Relaxed structures: P6/mmm NbAu2(10-11) on Pnma TiSi(210)

4 cells of NbAu2(10-11) on 2 of TiSi(210), with [1-210] along [1-20]; the film is strained by +4.7% and +2.5% in the plane and −2.9% along its normal. The learned potential PET-MAD placed the film on the substrate, for up to three pairs of terminations. DFT then relaxed up to 6 Å on each side of the interface, with the rest of the substrate held and the rest of the film rigid, and the same atoms of each slab alone.

The interface (48 Au, 24 Nb, 40 Si and 40 Ti atoms), relaxed in r2SCAN+rVV10:
152
Lattice="0 9.7399 0 -9.9762 0 0 0 0 38.4" pbc="T T F"
Si -9.239 1.668 7.248
Si -4.251 1.668 7.248
Si -8.221 6.538 7.248
Si -3.233 6.538 7.248
Ti -8.096 4.033 7.688
Ti -3.108 4.033 7.688
Ti -9.363 8.901 7.686
Ti -4.375 8.901 7.686
Si -5.653 3.433 7.961
Si -0.665 3.433 7.961
Si -6.817 8.303 7.96
Si -1.829 8.303 7.96
Ti -6.835 1.139 8.105
Ti -1.847 1.139 8.105
Ti -5.636 6.01 8.107
Ti -0.648 6.01 8.107
Si -9.316 4.338 9.831
Si -4.328 4.338 9.831
Si -8.144 9.208 9.829
Si -3.156 9.208 9.829
Ti -9.322 1.777 9.917
Ti -4.334 1.777 9.917
Ti -8.137 6.647 9.917
Ti -3.149 6.647 9.917
Ti -6.868 3.752 10.427
Ti -1.88 3.752 10.427
Ti -5.604 8.623 10.428
Ti -0.616 8.623 10.428
Si -6.733 1.203 10.607
Si -1.745 1.203 10.607
Si -5.738 6.073 10.607
Si -0.75 6.073 10.607
Si -8.204 2.121 12.222
Si -3.216 2.121 12.222
Si -9.254 6.991 12.222
Si -4.266 6.991 12.222
Ti -9.337 4.425 12.368
Ti -4.349 4.425 12.368
Ti -8.121 9.295 12.368
Ti -3.133 9.295 12.368
Ti -5.627 1.549 12.86
Ti -0.639 1.549 12.86
Ti -6.843 6.419 12.86
Ti -1.855 6.419 12.86
Si -6.751 3.853 13.019
Si -1.777 3.852 13.018
Si -5.72 8.723 13.008
Si -0.722 8.722 13.008
Si -8.223 4.814 14.607
Si -9.236 9.671 14.63
Si -4.259 9.677 14.611
Si -3.246 4.797 14.654
Ti -8.107 2.25 14.806
Ti -3.127 2.251 14.83
Ti -9.351 7.126 14.824
Ti -4.388 7.113 14.796
Ti -0.657 4.226 15.328
Ti -6.838 9.125 15.328
Ti -1.844 9.099 15.313
Si -5.657 1.683 15.394
Si -0.684 1.664 15.373
Ti -5.648 4.25 15.364
Si -1.804 6.519 15.389
Si -6.824 6.553 15.446
Ti -4.329 0.06 17.115
Ti -8.2 4.849 17.089
Si -3.171 7.496 17.054
Ti -9.312 0.059 17.151
Si -9.354 2.614 17.174
Ti -3.218 4.956 17.212
Si -4.331 2.584 17.304
Si -8.185 7.472 17.268
Ti -1.889 1.99 17.494
Ti -6.897 2.06 17.494
Ti -5.598 6.932 17.63
Ti -0.633 6.853 17.576
Si -0.824 4.363 17.936
Si -1.664 9.217 17.943
Si -5.78 4.384 17.983
Si -6.696 9.283 17.952
Au -7.916 6.013 19.436
Au -3.375 8.195 19.412
Au -7.977 0.819 19.631
Au -2.88 3.357 19.557
Nb -4.985 0.928 19.761
Nb -9.803 2.988 19.859
Nb -9.837 8.263 19.917
Au -1.779 5.923 20.001
Au -1.788 0.808 20.101
Au -6.804 3.357 20.069
Nb -4.94 5.692 20.115
Au -6.576 8.214 20.272
Au -9.543 5.656 21.595
Au -4.559 3.246 21.676
Au -9.559 0.782 21.766
Au -4.417 8.069 21.834
Nb -1.514 8.103 22.034
Nb -6.5 0.922 22.062
Nb -1.543 3.201 22.054
Nb -6.615 5.689 22.111
Au -3.462 0.83 22.374
Au -8.435 3.255 22.383
Au -3.353 5.611 22.42
Au -8.432 8.082 22.412
Au -1.198 0.811 23.885
Au -6.159 3.255 23.871
Au -1.109 5.677 23.863
Au -6.158 8.128 23.874
Nb -8.183 0.816 24.305
Nb -3.187 3.231 24.295
Nb -8.201 5.68 24.311
Nb -3.164 8.115 24.32
Au -5.123 0.812 24.617
Au -0.135 3.247 24.617
Au -5.123 5.682 24.617
Au -0.135 8.117 24.617
Au -2.793 0.813 26.051
Au -7.781 3.248 26.051
Au -2.793 5.683 26.051
Au -7.781 8.118 26.051
Nb -9.734 0.814 26.437
Nb -4.745 3.249 26.437
Nb -9.734 5.684 26.437
Nb -4.745 8.119 26.437
Au -6.772 0.813 26.802
Au -1.784 3.248 26.802
Au -6.772 5.683 26.802
Au -1.784 8.118 26.802
Au -4.501 0.81 28.256
Au -9.489 3.245 28.256
Au -4.501 5.679 28.256
Au -9.489 8.114 28.256
Nb -1.462 0.814 28.654
Nb -6.451 3.249 28.654
Nb -1.462 5.684 28.654
Nb -6.451 8.119 28.654
Au -8.428 0.808 29.021
Au -3.44 3.243 29.021
Au -8.428 5.678 29.021
Au -3.44 8.113 29.021
Au -6.243 0.814 30.605
Nb -3.007 0.816 30.619
Au -1.255 3.249 30.605
Nb -7.996 3.251 30.619
Au -6.243 5.684 30.605
Nb -3.007 5.686 30.619
Nb -7.996 8.121 30.619
Au -1.255 8.119 30.605
Au -0.138 0.813 31.192
Au -5.126 3.248 31.192
Au -0.138 5.683 31.192
Au -5.126 8.118 31.192

The strained slab of P6/mmm NbAu2(10-11) alone (48 Au and 24 Nb atoms), relaxed in r2SCAN+rVV10:
72
Lattice="0 9.7399 0 -9.9762 0 0 0 0 25.6" pbc="T T F"
Au -7.839 0.747 6.995
Au -2.857 3.204 6.992
Au -7.837 5.62 6.994
Au -2.86 8.075 6.993
Nb -4.989 0.766 7.511
Au -1.671 0.771 7.507
Au -6.655 3.188 7.507
Nb -0.012 3.209 7.513
Nb -4.991 5.633 7.514
Au -1.672 5.643 7.508
Au -6.652 8.058 7.506
Nb -0.01 8.08 7.512
Au -9.506 0.789 9.145
Au -4.518 3.219 9.147
Au -9.505 5.659 9.143
Au -4.517 8.088 9.15
Nb -6.479 0.789 9.484
Nb -1.496 3.223 9.488
Nb -6.482 5.655 9.486
Nb -1.496 8.093 9.486
Au -3.43 0.785 9.837
Au -8.419 3.224 9.836
Au -3.43 5.653 9.839
Au -8.419 8.094 9.835
Au -1.188 0.8 11.325
Au -6.178 3.235 11.325
Au -1.187 5.67 11.324
Au -6.179 8.105 11.325
Nb -8.235 0.796 11.761
Nb -3.248 3.23 11.763
Nb -8.235 5.666 11.761
Nb -3.247 8.1 11.763
Au -5.154 0.8 12.071
Au -0.166 3.235 12.071
Au -5.154 5.67 12.071
Au -0.166 8.105 12.071
Au -2.824 0.801 13.506
Au -7.812 3.236 13.506
Au -2.824 5.671 13.506
Au -7.812 8.106 13.506
Nb -9.765 0.802 13.891
Nb -4.777 3.237 13.891
Nb -9.765 5.672 13.891
Nb -4.777 8.107 13.891
Au -6.803 0.801 14.256
Au -1.815 3.236 14.256
Au -6.803 5.671 14.256
Au -1.815 8.106 14.256
Au -4.532 0.797 15.71
Au -9.52 3.232 15.71
Au -4.532 5.667 15.71
Au -9.52 8.102 15.71
Nb -1.494 0.802 16.108
Nb -6.482 3.237 16.108
Nb -1.494 5.672 16.108
Nb -6.482 8.107 16.108
Au -8.459 0.795 16.476
Au -3.471 3.23 16.476
Au -8.459 5.665 16.476
Au -3.471 8.1 16.476
Au -6.274 0.802 18.059
Nb -3.039 0.803 18.073
Nb -8.027 3.238 18.073
Au -1.286 3.237 18.059
Au -6.274 5.672 18.059
Nb -3.039 5.673 18.073
Nb -8.027 8.108 18.073
Au -1.286 8.107 18.059
Au -0.169 0.8 18.646
Au -5.157 3.236 18.646
Au -0.169 5.67 18.646
Au -5.157 8.105 18.646
